Relaxed surfaces of GeHfSe (P4/nmm)

Miller indices refer to the conventional cell with roughly a = 3.7 Å, c = 8.2 Å. A slab's termination, or an adsorbate's site, needn't be the most stable one. Unless it was free, the lattice is the bulk crystal's, which may come from another functional.

A (001) slab (4 Ge, 4 Hf and 4 Se atoms), relaxed in r2SCAN+rVV10:
12
Lattice="3.6911 0 0 0 3.6911 0 0 0 29.424" pbc="T T F"
Se 2.768 2.768 7.393
Hf 0.923 0.923 8.494
Ge 2.768 0.923 10.614
Ge 0.923 2.768 10.614
Hf 2.768 2.768 12.761
Se 0.923 0.923 13.728
Se 2.768 2.768 15.696
Hf 0.923 0.923 16.662
Ge 2.768 0.923 18.81
Ge 0.923 2.768 18.81
Hf 2.768 2.768 20.93
Se 0.923 0.923 22.031

A (111) slab (10 Ge, 10 Hf and 10 Se atoms), relaxed in r2SCAN+rVV10:
30
Lattice="5.22 0 0 2.61 8.6099 0 0 0 26.14" pbc="T T F"
Se 2.61 2.508 7.647
Hf 5.22 1.641 7.888
Ge 3.924 7.802 7.988
Ge 6.516 7.802 7.988
Se 5.22 4.45 8.308
Hf 2.61 5.308 8.75
Hf 2.61 0.875 10.021
Se 5.22 1.789 10.423
Ge 3.918 7.045 10.513
Ge 6.522 7.045 10.513
Se 2.61 3.667 10.87
Hf 5.22 4.579 11.144
Hf 5.22 0.048 12.514
Se 2.61 0.986 12.761
Ge 3.917 6.236 13.07
Ge 6.523 6.236 13.07
Se 5.22 2.877 13.379
Hf 2.61 3.814 13.626
Hf 5.22 7.894 14.996
Se 5.22 0.196 15.27
Ge 3.918 5.428 15.627
Ge 6.522 5.428 15.627
Se 2.61 2.074 15.717
Hf 5.22 2.987 16.119
Hf 2.61 7.165 17.39
Se 5.22 8.022 17.832
Ge 3.924 4.671 18.152
Ge 6.516 4.671 18.152
Hf 2.61 2.221 18.252
Se 5.22 1.354 18.493

A (101) slab (10 Ge, 10 Hf and 10 Se atoms), relaxed in r2SCAN+rVV10:
30
Lattice="3.6911 0 0 0 8.9968 0 0 0 30.9624" pbc="T T F"
Se 2.768 1.746 7.466
Ge 2.768 6.938 7.699
Hf 0.923 0.169 8.735
Hf 2.768 4.299 8.845
Ge 0.923 6.395 9.398
Se 0.923 2.731 10.067
Se 2.768 0.183 10.825
Ge 2.768 5.594 11.265
Hf 2.768 2.868 12.113
Hf 0.923 7.554 12.118
Ge 0.923 4.858 12.924
Se 0.923 1.222 13.375
Se 2.768 7.674 14.22
Ge 2.768 4.069 14.659
Hf 2.768 1.349 15.466
Hf 0.923 6.044 15.496
Ge 0.923 3.324 16.304
Se 0.923 8.716 16.742
Se 2.768 6.171 17.587
Ge 2.768 2.535 18.038
Hf 0.923 4.524 18.849
Hf 2.768 8.836 18.845
Ge 0.923 1.799 19.697
Se 0.923 7.21 20.138
Se 2.768 4.661 20.895
Ge 2.768 0.998 21.565
Hf 0.923 3.094 22.118
Hf 2.768 7.224 22.228
Ge 0.923 0.455 23.263
Se 0.923 5.646 23.497

A (212) slab (14 Ge, 14 Hf and 14 Se atoms), relaxed in r2SCAN+rVV10:
42
Lattice="8.2536 0 0 1.6507 8.844 0 0 0 25.6953" pbc="T T F"
Se 8.724 7.387 7.461
Ge 7.857 2.179 7.778
Hf 2.732 8.529 8.275
Ge 2.051 2.297 8.531
Hf 8.811 4.717 8.723
Se 5.345 7.992 8.869
Se 2.974 5.804 8.977
Ge 4.556 2.653 9.197
Hf 6.165 0.332 9.422
Ge 6.996 2.973 10.073
Hf 5.304 5.276 10.2
Se 7.816 6.448 10.518
Se 2.006 8.599 10.701
Ge 1.241 3.207 10.907
Hf 2.908 0.914 10.967
Ge 3.721 3.516 11.661
Hf 2.065 5.859 11.654
Se 5.379 0.351 12.053
Se 4.53 7.061 12.088
Hf 7.82 1.584 12.543
Ge 6.172 3.852 12.475
Ge 8.685 4.159 13.22
Hf 7.037 6.427 13.152
Se 2.073 0.95 13.607
Se 9.478 7.659 13.642
Hf 4.537 2.152 14.041
Ge 2.882 4.495 14.034
Hf 3.695 7.097 14.729
Ge 5.362 4.803 14.788
Se 6.248 8.255 14.995
Se 7.04 1.563 15.177
Hf 1.299 2.735 15.495
Ge 7.861 5.037 15.622
Hf 8.692 7.679 16.273
Ge 2.047 5.358 16.498
Se 3.629 2.207 16.719
Se 1.258 0.019 16.826
Hf 6.045 3.294 16.972
Ge 4.551 5.714 17.164
Hf 5.522 8.326 17.42
Ge 6.999 5.832 17.917
Se 6.132 0.623 18.234

A (201) slab (12 Ge, 12 Hf and 12 Se atoms), relaxed in r2SCAN+rVV10:
36
Lattice="3.6911 0 0 0 16.8195 0 0 0 25.8035" pbc="T T F"
Ge 2.768 16.525 7.577
Se 2.768 11.505 8.093
Hf 0.923 1.781 8.424
Se 0.923 4.515 8.362
Ge 2.768 7.91 8.958
Hf 2.768 14.029 9.135
Ge 0.923 16.119 9.373
Hf 0.923 10.131 9.644
Se 2.768 2.316 10.205
Hf 2.768 5.259 10.271
Se 0.923 12.79 10.632
Ge 0.923 7.477 10.678
Ge 2.768 15.756 11.361
Se 2.768 10.486 11.696
Hf 0.923 1.018 11.789
Se 0.923 3.994 12.076
Ge 2.768 7.018 12.626
Hf 2.768 13.291 12.637
Hf 0.923 9.103 13.166
Ge 0.923 15.376 13.178
Se 2.768 1.58 13.728
Hf 2.768 4.556 14.015
Se 0.923 11.908 14.107
Ge 0.923 6.638 14.443
Ge 2.768 14.917 15.126
Se 2.768 9.604 15.172
Hf 0.923 0.315 15.532
Se 0.923 3.258 15.598
Hf 2.768 12.263 16.159
Ge 2.768 6.275 16.43
Hf 0.923 8.365 16.668
Ge 0.923 14.484 16.846
Se 2.768 1.059 17.442
Hf 2.768 3.793 17.38
Se 0.923 10.889 17.71
Ge 0.923 5.869 18.226

A (302) slab (18 Ge, 18 Hf and 18 Se atoms), relaxed in r2SCAN+rVV10:
54
Lattice="3.6911 0 0 0 25.6974 0 0 0 26.7663" pbc="T T F"
Se 2.768 2.072 7.558
Ge 2.768 24.117 8.31
Se 2.768 19.077 8.623
Hf 2.768 4.597 8.708
Ge 0.923 6.731 8.743
Hf 0.923 0.711 9.07
Ge 2.768 15.337 9.285
Se 2.768 10.206 9.642
Hf 2.768 21.67 9.76
Se 0.923 3.341 10.121
Hf 0.923 17.657 10.074
Ge 0.923 23.793 10.06
Ge 2.768 6.545 10.562
Hf 2.768 12.846 10.736
Ge 0.923 14.992 11.026
Se 2.768 1.011 11.145
Hf 0.923 8.74 11.052
Se 0.923 20.305 11.156
Ge 2.768 23.259 12.031
Hf 2.768 3.852 12.07
Se 0.923 11.457 12.13
Se 2.768 17.92 12.144
Ge 0.923 5.98 12.482
Hf 0.923 25.304 12.614
Ge 2.768 14.435 12.996
Se 2.768 9.05 13.182
Hf 2.768 20.697 13.182
Se 0.923 2.427 13.585
Hf 0.923 16.477 13.584
Ge 0.923 22.739 13.77
Hf 2.768 11.87 14.153
Ge 2.768 5.496 14.284
Se 2.768 0.019 14.636
Se 0.923 19.254 14.623
Hf 0.923 7.624 14.696
Ge 0.923 13.914 14.735
Se 0.923 10.465 15.621
Se 2.768 16.868 15.61
Hf 2.768 2.737 15.715
Ge 2.768 22.181 15.74
Hf 0.923 24.328 16.03
Ge 0.923 4.931 16.204
Se 2.768 8.136 16.646
Ge 2.768 13.38 16.706
Hf 2.768 19.516 16.692
Hf 0.923 15.504 17.006
Se 0.923 1.27 17.124
Ge 0.923 21.837 17.481
Hf 2.768 10.765 17.696
Ge 2.768 4.746 18.023
Hf 0.923 6.879 18.058
Se 0.923 18.096 18.144
Ge 0.923 13.056 18.457
Se 0.923 9.405 19.208

A (313) slab (20 Ge, 20 Hf and 20 Se atoms), relaxed in r2SCAN+rVV10:
60
Lattice="8.9968 0 0 -1.5144 11.5737 0 0 0 26.5149" pbc="T T F"
Se 0.172 10.069 7.498
Ge 5.426 10.186 7.767
Se 0.178 6.493 8.515
Hf 0.124 0.386 8.553
Ge 5.398 6.555 8.781
Hf 2.767 10.464 8.82
Ge 6.371 0.819 8.888
Se 2.754 1.027 9.343
Hf 7.622 8.598 9.264
Se 0.175 2.957 9.487
Ge 5.56 3.096 9.843
Hf 2.746 6.911 9.853
Ge 4.849 8.812 9.879
Hf 7.558 5.111 10.278
Se 1.208 9.018 10.488
Hf 2.834 3.24 10.861
Se -1.332 10.918 10.862
Ge 4.804 5.334 10.974
Ge 4.1 11.135 11.112
Hf 7.58 1.59 11.418
Se 1.217 5.433 11.489
Se 7.654 7.459 11.771
Hf 1.344 11.376 11.894
Ge 4.872 1.823 12.123
Ge 4.062 7.583 12.18
Hf 6.001 9.581 12.523
Se 1.225 1.911 12.593
Se 7.671 3.976 12.799
Hf 1.352 7.825 12.984
Ge 4.082 4.062 13.254
Ge 3.311 9.854 13.261
Hf 6.041 6.091 13.53
Se -0.278 9.94 13.716
Se 7.682 0.431 13.922
Hf 1.392 4.336 13.992
Ge 3.331 6.333 14.335
Ge 4.035 0.519 14.392
Hf 6.049 2.541 14.62
Se -0.261 6.457 14.743
Se 6.176 8.483 15.026
Hf 1.327 0.753 15.097
Ge 3.293 2.781 15.403
Ge 2.589 8.583 15.541
Se -0.272 2.998 15.653
Hf 4.559 10.677 15.654
Se 6.185 4.898 16.027
Hf -0.165 8.805 16.237
Ge 2.544 5.104 16.636
Hf 4.647 7.005 16.661
Ge 1.833 10.82 16.672
Se 7.218 10.96 17.028
Se 6.153 1.316 17.171
Hf -0.229 5.319 17.251
Ge 2.537 1.523 17.627
Hf 4.626 3.452 17.695
Ge 1.995 7.362 17.734
Hf -0.214 1.957 17.962
Se 7.215 7.423 17.999
Ge 1.967 3.731 18.748
Se 7.221 3.847 19.017

A (201) slab (12 Ge, 12 Hf and 12 Se atoms), relaxed in r2SCAN+rVV10:
36
Lattice="3.6911 0 0 0 16.8195 0 0 0 26.2392" pbc="T T F"
Se 2.768 2.389 7.497
Ge 0.923 7.11 8.428
Hf 2.768 4.979 8.5
Ge 2.768 15.596 8.466
Hf 0.923 1.117 9.085
Se 2.768 10.588 9.131
Se 0.923 3.806 9.98
Hf 2.768 13.238 10.083
Ge 0.923 15.383 10.232
Ge 2.768 7.015 10.255
Hf 0.923 9.219 10.639
Se 2.768 1.549 11.133
Se 0.923 11.967 11.568
Hf 2.768 4.435 11.9
Ge 0.923 6.576 12.206
Ge 2.768 14.991 12.235
Hf 0.923 0.25 12.684
Se 2.768 9.656 12.751
Se 0.923 3.113 13.488
Hf 2.768 12.519 13.555
Ge 2.768 6.193 14.034
Ge 0.923 14.598 14.004
Hf 0.923 8.335 14.339
Se 2.768 0.802 14.672
Se 0.923 11.22 15.106
Hf 2.768 3.55 15.601
Ge 0.923 5.755 15.984
Ge 2.768 14.206 16.007
Hf 0.923 16.351 16.157
Se 2.768 8.964 16.259
Se 0.923 2.181 17.108
Hf 2.768 11.652 17.154
Hf 0.923 7.79 17.739
Ge 2.768 5.659 17.812
Ge 0.923 13.992 17.773
Se 0.923 10.38 18.742

A (211) slab (14 Ge, 14 Hf and 14 Se atoms), relaxed in r2SCAN+rVV10:
42
Lattice="8.2536 0 0 -3.3014 8.3691 0 0 0 25.9105" pbc="T T F"
Se 3.805 6.015 7.4
Ge 5.319 1.021 7.675
Hf 3.895 3.329 8.302
Ge 7.813 1.097 8.372
Hf -2.222 7.036 8.433
Se 6.311 4.269 8.705
Ge 2.061 1.257 8.93
Se 0.374 6.379 8.982
Hf 2.839 7.464 9.629
Hf 0.389 3.509 9.806
Ge 4.541 1.376 10.081
Se 2.866 4.622 10.346
Ge 7.006 1.526 10.875
Se 5.321 6.698 10.853
Hf 5.371 3.84 11.349
Hf -0.405 7.805 11.319
Ge 1.238 1.693 11.738
Se -0.417 4.936 11.97
Se 2.065 7.034 12.295
Ge 3.703 1.868 12.563
Hf 2.095 4.126 12.911
Hf 4.507 8.151 13
Ge 6.202 2.039 13.348
Se 4.538 5.242 13.615
Se -1.234 7.34 13.94
Ge 0.413 2.214 14.172
Hf 4.533 0.067 14.561
Hf -1.246 4.472 14.592
Ge 2.898 2.382 15.035
Se 1.282 5.578 15.057
Se 3.737 7.654 15.564
Ge 5.363 2.531 15.829
Hf 1.261 0.398 16.105
Hf 3.764 4.812 16.282
Se -2.025 5.897 16.928
Ge -0.411 2.651 16.98
Se 0.292 8.007 17.206
Ge 2.091 2.81 17.538
Hf 0.571 5.241 17.477
Hf 6.009 0.578 17.609
Ge 4.585 2.886 18.236
Se 2.798 6.261 18.51

A (312) slab (20 Ge, 20 Hf and 20 Se atoms), relaxed in r2SCAN+rVV10:
60
Lattice="9.7245 0 0 4.1204 10.239 0 0 0 26.7701" pbc="T T F"
Se 7.149 0.5 7.46
Ge 0.836 1.84 8.221
Ge 7.722 6.965 8.288
Se 5.64 3.705 8.527
Hf 8.975 9.427 8.563
Hf 13.272 9.488 8.675
Ge 6.25 10.035 9.084
Se 11.022 7.913 9.191
Ge 9.058 4.959 9.251
Hf 7.838 2.357 9.454
Hf 3.315 2.387 9.567
Se 4.279 7.033 9.598
Se 5.477 0.97 10.395
Ge 10.437 3.102 10.445
Hf 6.456 5.531 10.44
Ge 7.619 8.14 10.545
Hf 11.55 5.716 10.647
Se 8.499 0.078 10.981
Se 4.022 4.222 11.401
Ge 8.986 6.244 11.611
Ge 2.097 1.137 11.672
Hf 5.121 8.764 11.694
Hf 10.162 8.877 11.724
Se 7.093 3.233 11.973
Se 12.359 7.446 12.568
Hf 4.635 1.865 12.836
Ge 7.622 9.515 12.843
Hf 9.317 1.817 12.871
Ge 10.424 4.399 12.861
Se 5.699 6.421 13.026
Se 6.827 0.435 13.744
Ge 2.103 2.458 13.909
Hf 3.21 5.04 13.899
Hf 7.891 4.992 13.935
Ge 9.025 7.581 13.927
Se 4.288 9.65 14.202
Se 5.434 3.624 14.797
Hf 6.485 8.218 15.047
Ge 10.429 5.72 15.098
Hf 11.526 8.331 15.076
Ge 3.54 0.612 15.159
Se 8.505 2.634 15.369
Se 4.028 6.778 15.789
Hf 0.977 1.14 16.123
Ge 9.028 8.956 16.225
Hf 6.071 1.325 16.33
Ge 2.089 3.754 16.326
Se 7.049 5.887 16.375
Hf 9.211 4.469 17.203
Se 12.368 10.062 17.172
Hf 4.688 4.5 17.316
Ge 3.469 1.898 17.519
Se 5.625 9.183 17.579
Ge 10.397 7.061 17.686
Hf 3.375 7.608 18.095
Se 6.887 3.151 18.243
Hf 7.672 7.669 18.207
Ge 11.691 5.016 18.549
Ge 8.924 10.13 18.482
Se 5.377 6.356 19.31
